Relaxed structures from a DFT study of Ga on As's site at the As core of the 90° Shockley partial in GaAs (F-43m)

They can include metastable forms and reference structures, such as a clean host or a free molecule. Learned potentials proposed many of the starting structures, and made any amorphous part.

The defect in the dipole's cell (As287Ga289), relaxed in r2SCAN:
576
Lattice="19.6274 -19.6999 0.0151 21.968 19.6999 -0.0305 0 0 16.0337" pbc="T T T"
As 10.974 -10.278 0.012
As 17.964 -10.254 0.005
Ga 20.284 -9.435 0.004
As 20.322 -6.976 0.005
As 27.205 -6.981 0.002
Ga 29.509 -6.185 0.021
Ga 8.599 -6.124 0.012
Ga 22.64 -6.15 0.003
As 36.242 -3.81 -0.001
As 8.508 -3.662 0.014
As 22.763 -3.691 0.002
As 29.574 -3.729 0.016
Ga 3.814 -2.867 0.011
Ga 18.186 -2.872 0.002
Ga 25.083 -2.857 -0.004
As 18.526 -0.427 0.001
Ga 1.112 0.419 0.015
As 35.453 2.809 -0.015
As 21.132 2.87 -0.004
As 28.117 2.869 -0.006
As 14.352 3 -0.007
Ga 30.538 3.539 0.03
Ga 23.464 3.707 -0.007
Ga 37.753 3.698 -0.014
Ga 16.638 3.752 -0.002
As 30.578 6.07 0.029
As 16.708 6.186 0.006
As 23.58 6.162 -0.003
Ga 32.912 6.918 -0.021
Ga 19.004 6.989 -0.002
Ga 25.914 6.971 -0.003
As 12.132 9.415 -0.01
As 19.025 9.435 0.004
As 25.948 9.436 -0.004
Ga 14.43 10.21 0.027
Ga 21.323 10.262 -0.006
Ga 28.275 10.259 0.004
As 21.285 12.717 -0.009
As 28.248 12.726 -0.01
Ga 16.695 13.455 -0.005
Ga 23.588 13.542 -0.014
As 23.479 15.999 -0.023
Ga 18.86 16.793 -0.017
As 3.458 -0.414 0.068
Ga 7.902 0.413 0.06
As 14.406 12.648 0.069
Ga 31.888 -3 0.229
Ga 13.891 0.617 0.258
As 32.477 -0.628 0.762
Ga 11.633 0.613 1.313
As 34.764 -0.639 1.764
Ga 12.175 -6.062 1.942
As 12.238 -3.574 1.855
Ga 24.318 0.428 1.938
As 10.964 2.933 1.898
Ga 8.7 7.017 1.948
As 16.99 -16.82 2.008
Ga 19.289 -15.984 2.013
As 19.166 -13.533 2.007
As 26.043 -13.501 1.989
Ga 14.457 -12.759 2.007
Ga 21.47 -12.711 2.006
As 14.46 -10.272 2.004
As 21.437 -10.257 2.005
As 28.305 -10.253 1.991
Ga 30.614 -9.501 2.004
Ga 9.814 -9.405 2.019
Ga 16.793 -9.44 2.011
Ga 23.739 -9.428 2.007
As 30.607 -7.075 2.01
As 16.837 -6.97 2.017
As 23.77 -6.977 2.006
As 9.829 -6.907 2.01
Ga 19.174 -6.155 2.011
Ga 26.075 -6.166 2.003
As 5.027 -3.67 2.023
As 19.303 -3.694 2.017
As 26.171 -3.711 1.999
Ga 35.121 -3.054 2.022
Ga 21.641 -2.859 2.003
Ga 28.477 -2.919 2.015
Ga 14.677 -2.818 1.98
As 28.805 -0.467 1.95
As 21.963 -0.412 1.987
Ga 17.491 0.418 2.028
Ga 39.285 0.429 1.974
As 4.238 2.875 1.997
As 17.709 2.872 2.004
As 24.601 2.874 2
Ga 34.131 3.546 1.984
Ga 20.014 3.699 2.003
Ga 26.967 3.671 2.011
Ga 6.489 3.761 1.96
Ga 13.208 3.822 1.972
As 27.079 6.14 2.002
As 34.091 6.055 1.98
As 13.267 6.24 2.003
As 20.126 6.153 2.003
Ga 29.433 6.941 2.023
Ga 15.573 6.986 2.011
Ga 22.436 6.986 2.002
As 15.58 9.421 2.027
As 22.473 9.444 2.001
As 29.457 9.433 2.011
Ga 17.874 10.236 2.01
Ga 24.789 10.269 1.998
As 17.838 12.681 2.012
As 24.763 12.731 1.993
Ga 20.122 13.521 1.998
Ga 27.081 13.567 1.996
As 20.014 15.973 1.987
Ga 22.292 16.815 1.98
As 21.974 19.272 1.983
Ga 32.895 -6.302 2.12
Ga 7.347 -2.8 2.059
As 15.194 -0.403 2.062
Ga 4.645 0.429 2.059
As 31.677 2.779 2.137
As 7.031 -0.344 2.198
As 32.863 -3.876 2.251
Ga 31.058 0.404 2.465
As 11.754 -0.365 3.647
Ga 11.18 -2.761 3.913
As 38.088 -0.433 3.917
Ga 27.652 0.409 3.902
Ga 35.702 0.409 3.885
Ga 9.856 3.809 3.928
As 9.843 6.237 3.945
As 20.443 -16.823 4.015
Ga 22.73 -15.989 4.017
As 15.671 -13.549 4.007
As 22.615 -13.54 4.012
Ga 17.992 -12.722 4.01
Ga 24.905 -12.716 4.007
As 10.978 -10.272 4.019
As 17.968 -10.262 4.01
As 24.864 -10.271 4.008
Ga 27.159 -9.472 4
Ga 13.299 -9.399 4
Ga 20.286 -9.441 4.01
As 20.326 -6.983 4.01
As 27.159 -7.04 4.008
As 13.322 -6.906 3.981
Ga 29.469 -6.327 4.014
Ga 22.64 -6.152 4.008
Ga 15.678 -6.116 4.019
Ga 8.674 -6.014 4.022
As 29.461 -3.914 4.004
As 36.249 -3.78 4.044
As 22.761 -3.697 4.004
As 15.775 -3.647 4.029
As 8.698 -3.502 4.026
Ga 3.79 -2.877 4.015
Ga 18.158 -2.852 4.018
Ga 25.077 -2.871 4
As 3.453 -0.422 4.016
As 25.348 -0.419 3.974
Ga 1.133 0.424 3.995
Ga 20.864 0.421 4.023
As 28.139 2.833 4.024
As 14.282 2.876 3.96
As 21.135 2.871 4.009
As 35.413 2.851 3.978
As 7.574 2.997 3.987
Ga 16.578 3.689 4.002
Ga 23.465 3.704 4.004
Ga 37.749 3.692 3.969
As 16.679 6.142 4.013
As 23.59 6.165 4.002
Ga 32.935 6.929 3.995
Ga 12.135 7.022 4.005
Ga 18.981 6.96 4.007
Ga 25.923 6.989 3.999
As 12.128 9.447 4.012
As 19.013 9.411 4.009
As 25.967 9.46 3.999
Ga 14.44 10.194 4.041
Ga 21.311 10.249 4.004
Ga 28.299 10.301 4.005
As 21.276 12.705 4.001
As 28.305 12.787 3.995
Ga 16.695 13.473 4.025
Ga 23.577 13.532 3.994
As 23.462 15.987 3.986
Ga 18.859 16.816 3.984
As 18.511 -0.408 4.072
Ga 14.054 0.407 4.052
Ga 30.572 3.604 4.134
As 30.588 6.094 4.062
As 14.425 12.621 4.084
Ga 31.672 -3.04 4.252
Ga 8.062 0.61 4.272
As 31.153 -0.64 4.783
Ga 10.316 0.607 5.338
As 28.848 -0.617 5.77
As 34.781 -0.485 5.931
Ga 39.256 0.418 5.928
As 10.939 2.929 5.91
As 16.961 -16.827 6.009
Ga 19.27 -15.996 6.015
As 19.158 -13.541 6.018
As 26.042 -13.499 6.024
Ga 14.502 -12.71 6.013
Ga 21.464 -12.721 6.018
As 21.429 -10.265 6.017
As 28.308 -10.255 6.004
As 14.482 -10.24 6.002
Ga 30.61 -9.478 6.033
Ga 9.817 -9.404 6.024
Ga 16.811 -9.428 6.013
Ga 23.73 -9.44 6.011
As 16.852 -6.966 6.009
As 23.755 -6.991 6.014
As 30.605 -7.049 6.042
As 9.828 -6.909 6.024
Ga 19.186 -6.153 6.013
Ga 26.06 -6.198 6.014
Ga 12.173 -6.062 6.005
As 26.128 -3.753 6.014
As 5.004 -3.694 6.011
As 19.315 -3.696 6.01
As 12.227 -3.57 6.002
Ga 28.428 -3.021 5.991
Ga 21.652 -2.863 6.011
Ga 35.082 -2.946 6.023
Ga 7.315 -2.822 6.011
As 21.982 -0.417 6.017
Ga 4.482 0.426 6.045
Ga 24.305 0.441 5.999
As 4.237 2.883 6.008
As 17.684 2.866 6.013
As 24.61 2.885 6.009
Ga 13.23 3.722 5.972
Ga 20.001 3.689 6.008
Ga 26.972 3.697 6.001
Ga 34.237 3.68 6.024
Ga 6.5 3.763 6.017
As 20.119 6.146 6.01
As 34.15 6.145 6.003
As 13.254 6.169 5.994
As 27.073 6.161 6.01
Ga 8.706 7.009 5.966
Ga 15.554 6.961 6.02
Ga 22.431 6.977 6.004
Ga 29.421 6.972 6.038
As 15.575 9.401 6.042
As 22.469 9.435 6.006
As 29.453 9.451 6.015
Ga 17.872 10.217 6.015
Ga 24.784 10.259 6.002
As 17.846 12.66 6.015
As 24.754 12.719 5.997
Ga 20.122 13.527 6.003
Ga 27.069 13.55 5.992
As 20.014 15.984 5.991
Ga 22.294 16.825 5.989
As 21.983 19.284 5.964
Ga 32.902 -6.288 6.097
Ga 14.638 -2.789 6.056
As 6.769 -0.406 6.094
Ga 17.324 0.421 6.071
As 31.909 2.821 6.147
As 32.869 -3.857 6.181
As 14.928 -0.337 6.196
Ga 32.552 0.441 6.47
As 10.195 -0.392 7.654
Ga 10.823 -2.785 7.914
As 25.505 -0.416 7.942
Ga 27.902 0.427 7.908
Ga 35.932 0.388 7.886
Ga 9.87 3.778 7.93
As 20.44 -16.824 8.017
Ga 22.727 -15.99 8.023
As 15.677 -13.536 8.022
As 22.622 -13.535 8.022
Ga 17.996 -12.712 8.025
Ga 24.903 -12.673 8.016
As 10.979 -10.259 8.033
As 17.967 -10.251 8.023
As 24.878 -10.231 8.017
Ga 13.31 -9.424 8.012
Ga 20.286 -9.433 8.022
Ga 27.182 -9.43 8.008
As 20.324 -6.974 8.023
As 27.204 -6.984 8.019
As 13.353 -6.947 7.989
Ga 29.508 -6.19 8.039
Ga 8.6 -6.122 8.029
Ga 15.701 -6.144 8.016
Ga 22.642 -6.149 8.021
As 36.234 -3.799 8.007
As 8.509 -3.661 8.032
As 15.828 -3.686 8.013
As 22.765 -3.689 8.02
As 29.566 -3.735 8.036
Ga 3.816 -2.866 8.028
Ga 18.189 -2.87 8.019
Ga 25.086 -2.857 8.014
As 18.527 -0.425 8.018
As 38.232 -0.441 7.964
Ga 1.116 0.419 8.03
Ga 20.852 0.423 8.003
As 35.446 2.822 8.01
As 7.626 2.887 8
As 21.131 2.871 8.012
As 28.178 2.866 7.984
As 14.349 3 8.011
Ga 23.461 3.709 8.008
Ga 37.756 3.705 7.998
Ga 16.635 3.752 8.017
As 30.594 6.109 8.036
As 9.838 6.21 7.965
As 16.707 6.185 8.025
As 23.577 6.164 8.012
Ga 32.936 6.947 8.013
Ga 12.136 6.986 7.997
Ga 19.003 6.989 8.016
Ga 25.909 6.978 8.014
As 12.132 9.416 8.008
As 19.025 9.434 8.021
As 25.946 9.441 8.01
Ga 14.43 10.207 8.046
Ga 21.323 10.263 8.011
Ga 28.27 10.271 8.016
As 21.286 12.718 8.007
As 28.246 12.734 8.003
Ga 16.692 13.461 8.01
Ga 23.588 13.543 8.003
As 23.481 15.999 7.993
Ga 18.854 16.796 7.997
As 3.462 -0.413 8.084
Ga 7.903 0.413 8.079
Ga 30.59 3.62 8.088
As 14.406 12.645 8.09
Ga 31.879 -3.005 8.242
Ga 13.891 0.617 8.275
As 32.433 -0.617 8.757
Ga 11.633 0.613 9.334
As 34.732 -0.623 9.765
As 12.239 -3.572 9.872
As 10.964 2.933 9.917
As 17.003 -16.821 10.011
Ga 19.298 -15.983 10.022
As 19.169 -13.532 10.026
As 26.043 -13.5 10.006
Ga 14.461 -12.756 10.028
Ga 21.472 -12.71 10.024
As 14.463 -10.269 10.024
As 21.439 -10.256 10.023
As 28.306 -10.251 10.009
Ga 30.615 -9.498 10.023
Ga 9.816 -9.397 10.042
Ga 16.795 -9.438 10.029
Ga 23.74 -9.427 10.024
As 30.607 -7.07 10.031
As 16.839 -6.968 10.035
As 23.771 -6.975 10.024
As 9.83 -6.902 10.03
Ga 19.176 -6.154 10.029
Ga 26.077 -6.164 10.02
Ga 12.177 -6.059 9.96
As 5.028 -3.67 10.04
As 19.305 -3.693 10.034
As 26.172 -3.709 10.019
Ga 35.11 -3.041 10.026
Ga 21.644 -2.857 10.021
Ga 28.477 -2.914 10.036
Ga 14.678 -2.817 9.997
As 28.799 -0.462 9.975
As 21.97 -0.41 10.002
Ga 17.492 0.418 10.044
Ga 24.327 0.43 9.954
Ga 39.284 0.427 9.983
As 4.238 2.876 10.014
As 17.709 2.872 10.021
As 24.619 2.877 9.998
Ga 34.136 3.554 10.014
Ga 20.015 3.699 10.02
Ga 26.993 3.675 10.016
Ga 6.489 3.761 9.978
Ga 13.207 3.822 9.991
As 27.082 6.146 10.008
As 34.095 6.063 10.009
As 13.267 6.24 10.021
As 20.126 6.153 10.02
Ga 8.701 7.018 9.966
Ga 15.573 6.986 10.029
Ga 22.436 6.986 10.019
Ga 29.428 6.967 10.04
As 15.581 9.42 10.046
As 22.473 9.444 10.017
As 29.455 9.45 10.015
Ga 17.874 10.237 10.026
Ga 24.789 10.27 10.016
As 17.837 12.682 10.024
As 24.764 12.732 10.01
Ga 20.122 13.521 10.012
Ga 27.082 13.568 10.015
As 20.014 15.973 9.999
Ga 22.292 16.815 9.995
As 21.974 19.271 9.995
Ga 32.894 -6.296 10.137
Ga 7.348 -2.799 10.076
As 15.195 -0.402 10.079
Ga 4.646 0.429 10.077
As 31.685 2.802 10.139
As 7.032 -0.343 10.216
As 32.857 -3.866 10.267
Ga 31.042 0.426 10.489
As 11.757 -0.365 11.666
Ga 11.181 -2.76 11.93
As 38.094 -0.44 11.927
Ga 27.656 0.435 11.927
Ga 35.709 0.397 11.907
Ga 9.855 3.809 11.946
As 20.442 -16.822 12.03
Ga 22.73 -15.988 12.034
As 15.671 -13.552 12.027
As 22.617 -13.538 12.029
Ga 17.991 -12.721 12.028
Ga 24.907 -12.712 12.024
As 10.98 -10.271 12.039
As 17.968 -10.261 12.028
As 24.868 -10.266 12.026
Ga 27.163 -9.464 12.017
Ga 13.297 -9.397 12.02
Ga 20.286 -9.44 12.028
As 20.327 -6.982 12.027
As 27.167 -7.028 12.025
As 13.323 -6.904 11.999
Ga 29.477 -6.306 12.035
Ga 15.678 -6.115 12.036
Ga 22.642 -6.149 12.026
Ga 8.674 -6.012 12.041
As 29.477 -3.886 12.027
As 36.248 -3.778 12.047
As 22.764 -3.694 12.023
As 15.776 -3.646 12.046
As 8.698 -3.501 12.044
Ga 3.789 -2.879 12.033
Ga 18.158 -2.852 12.034
Ga 25.08 -2.865 12.02
As 3.452 -0.423 12.031
As 25.355 -0.414 11.993
Ga 1.132 0.424 12.009
Ga 20.867 0.421 12.037
As 35.458 2.836 11.971
As 14.283 2.876 11.977
As 21.144 2.871 12.019
As 28.143 2.854 12.023
As 7.572 2.998 12.005
Ga 16.579 3.688 12.02
Ga 23.477 3.703 12.011
Ga 37.775 3.69 11.974
As 16.68 6.141 12.031
As 30.571 6.124 12.049
As 9.844 6.238 11.963
As 23.594 6.164 12.016
Ga 32.923 6.928 12.026
Ga 12.135 7.023 12.023
Ga 18.982 6.961 12.023
Ga 25.929 6.985 12.017
As 12.128 9.449 12.029
As 19.014 9.412 12.025
As 25.969 9.457 12.015
Ga 21.312 10.249 12.021
Ga 28.302 10.298 12.023
As 21.276 12.704 12.016
As 28.306 12.785 12.013
Ga 16.695 13.476 12.035
Ga 23.578 13.531 12.012
As 23.462 15.986 12.002
Ga 18.861 16.812 11.996
As 18.513 -0.408 12.088
Ga 14.056 0.407 12.069
Ga 14.439 10.199 12.058
As 14.425 12.627 12.1
Ga 30.595 3.641 12.184
Ga 31.685 -2.988 12.265
Ga 8.062 0.611 12.291
As 31.205 -0.563 12.827
Ga 10.314 0.607 13.352
As 28.873 -0.58 13.792
Ga 39.258 0.416 13.942
As 10.94 2.928 13.927
As 16.962 -16.83 14.027
Ga 19.27 -15.998 14.033
As 19.157 -13.542 14.035
As 26.042 -13.498 14.042
Ga 14.475 -12.732 14.028
Ga 21.464 -12.72 14.035
As 14.473 -10.252 14.019
As 21.431 -10.264 14.034
As 28.309 -10.252 14.021
Ga 30.61 -9.474 14.049
Ga 9.815 -9.406 14.042
Ga 16.805 -9.435 14.03
Ga 23.732 -9.436 14.028
As 16.849 -6.971 14.026
As 23.76 -6.986 14.031
As 9.828 -6.91 14.041
Ga 19.183 -6.155 14.03
Ga 26.066 -6.187 14.031
Ga 12.172 -6.062 14.022
As 5.003 -3.698 14.029
As 19.313 -3.698 14.026
As 26.141 -3.74 14.032
As 12.227 -3.57 14.019
Ga 28.44 -2.986 14.01
Ga 35.102 -2.964 14.043
Ga 21.65 -2.864 14.028
Ga 7.312 -2.821 14.028
As 34.806 -0.518 13.957
As 21.98 -0.418 14.034
Ga 24.303 0.44 14.015
As 4.234 2.883 14.026
As 17.69 2.865 14.029
As 24.605 2.884 14.023
Ga 34.205 3.558 13.987
Ga 13.23 3.722 13.989
Ga 20.009 3.688 14.021
Ga 26.967 3.693 14.009
Ga 6.497 3.763 14.034
As 20.122 6.146 14.026
As 34.128 6.082 14.016
As 13.255 6.168 14.01
As 27.076 6.158 14.026
Ga 8.706 7.011 13.983
Ga 15.555 6.962 14.036
Ga 22.435 6.974 14.02
As 22.471 9.433 14.023
As 29.453 9.446 14.034
Ga 17.872 10.218 14.029
Ga 24.788 10.255 14.02
As 17.845 12.662 14.028
As 24.755 12.716 14.014
Ga 20.122 13.525 14.019
Ga 27.07 13.545 14.011
As 20.013 15.981 14.007
Ga 22.293 16.824 14.005
As 21.985 19.283 13.978
As 30.607 -7.044 14.059
Ga 32.9 -6.274 14.111
Ga 14.637 -2.789 14.073
As 6.764 -0.405 14.111
Ga 4.478 0.425 14.063
Ga 17.326 0.421 14.087
Ga 31.822 2.829 14.145
Ga 29.43 6.963 14.06
As 15.575 9.403 14.057
As 32.873 -3.841 14.193
As 14.93 -0.337 14.213
Ga 32.66 0.537 14.554
As 10.194 -0.392 15.668
Ga 10.822 -2.785 15.93
Ga 27.887 0.437 15.928
Ga 35.952 0.38 15.909
Ga 9.869 3.778 15.945
As 20.434 -16.824 16.04
Ga 22.722 -15.991 16.041
As 15.67 -13.543 16.035
As 22.621 -13.535 16.039
Ga 17.989 -12.715 16.039
Ga 24.902 -12.673 16.033
As 24.878 -10.23 16.034
Ga 13.302 -9.432 16.026
Ga 27.182 -9.428 16.025
As 13.35 -6.953 16.005
Ga 15.697 -6.148 16.033
As 15.826 -3.688 16.03
As 25.497 -0.418 15.963
As 38.249 -0.445 15.985
Ga 20.85 0.422 16.019
As 7.626 2.887 16.015
As 9.838 6.21 15.981
Ga 12.136 6.985 16.012
